Relaxed structures from a DFT study of the reaction CO* → C* + O* on Mo(110) precovered with 7.1 CO per nm²

They can include metastable forms and reference structures, such as a clean host or a free molecule. Learned potentials proposed many of the starting structures, and made any amorphous part.

A slab (C8Mo64O8), relaxed in rev-vdW-DF2 with the first 32 atoms held:
80
Lattice="10.9074 0 0 -3.6358 10.2836 0 0 0 22.5" pbc="T T F"
Mo 0 0 6
Mo 2.727 0 6
Mo 5.454 0 6
Mo 8.181 0 6
Mo -0.909 2.571 6
Mo 1.818 2.571 6
Mo 4.545 2.571 6
Mo 7.272 2.571 6
Mo -1.818 5.142 6
Mo 0.909 5.142 6
Mo 3.636 5.142 6
Mo 6.363 5.142 6
Mo -2.727 7.713 6
Mo 0 7.713 6
Mo 2.727 7.713 6
Mo 5.454 7.713 6
Mo 0.909 1.285 8.226
Mo 3.636 1.285 8.226
Mo 6.363 1.285 8.226
Mo 9.089 1.285 8.226
Mo 0 3.856 8.226
Mo 2.727 3.856 8.226
Mo 5.454 3.856 8.226
Mo 8.181 3.856 8.226
Mo -0.909 6.427 8.226
Mo 1.818 6.427 8.226
Mo 4.545 6.427 8.226
Mo 7.272 6.427 8.226
Mo -1.818 8.998 8.226
Mo 0.909 8.998 8.226
Mo 3.636 8.998 8.226
Mo 6.363 8.998 8.226
Mo 7.266 2.535 10.437
Mo 4.562 2.597 10.434
Mo 3.614 5.119 10.429
Mo -0.015 7.719 10.433
Mo 5.474 7.727 10.426
Mo -0.921 10.267 10.432
Mo 5.437 0.026 10.487
Mo -0.881 2.582 10.47
Mo 1.848 2.564 10.482
Mo 9.078 5.143 10.456
Mo 0.894 5.162 10.479
Mo 6.354 5.155 10.512
Mo 2.731 7.713 10.512
Mo 8.178 7.691 10.469
Mo -3.632 10.276 10.452
Mo 4.554 10.268 10.462
Mo 6.382 1.313 12.603
Mo 5.466 3.817 12.614
Mo 0.016 3.866 12.603
Mo 2.72 3.889 12.618
Mo 1.768 6.438 12.612
Mo 7.259 6.404 12.626
Mo -1.813 8.985 12.624
Mo 3.648 9.003 12.606
Mo 6.368 8.985 12.629
Mo 0.911 1.329 12.706
Mo 9.086 1.26 12.69
Mo 8.224 3.891 12.689
Mo -0.906 6.45 12.665
Mo 0.951 9.027 12.707
Mo 3.642 1.288 12.818
Mo 4.539 6.432 12.796
C 8.89 5.14 14.101
C 5.557 7.516 14.148
C 2.738 0.068 14.15
C 3.398 5.493 14.186
C 4.548 2.399 14.255
C 8.107 1.573 14.435
C 0.203 2.108 14.442
C 1.932 8.569 14.42
O -1.479 5.967 14.849
O 6.094 8.188 15.005
O -1.409 9.62 14.978
O 2.895 5.052 15.179
O 4.921 2.888 15.273
O 7.682 1.65 15.521
O -0.002 2.497 15.526
O 2.363 8.404 15.495
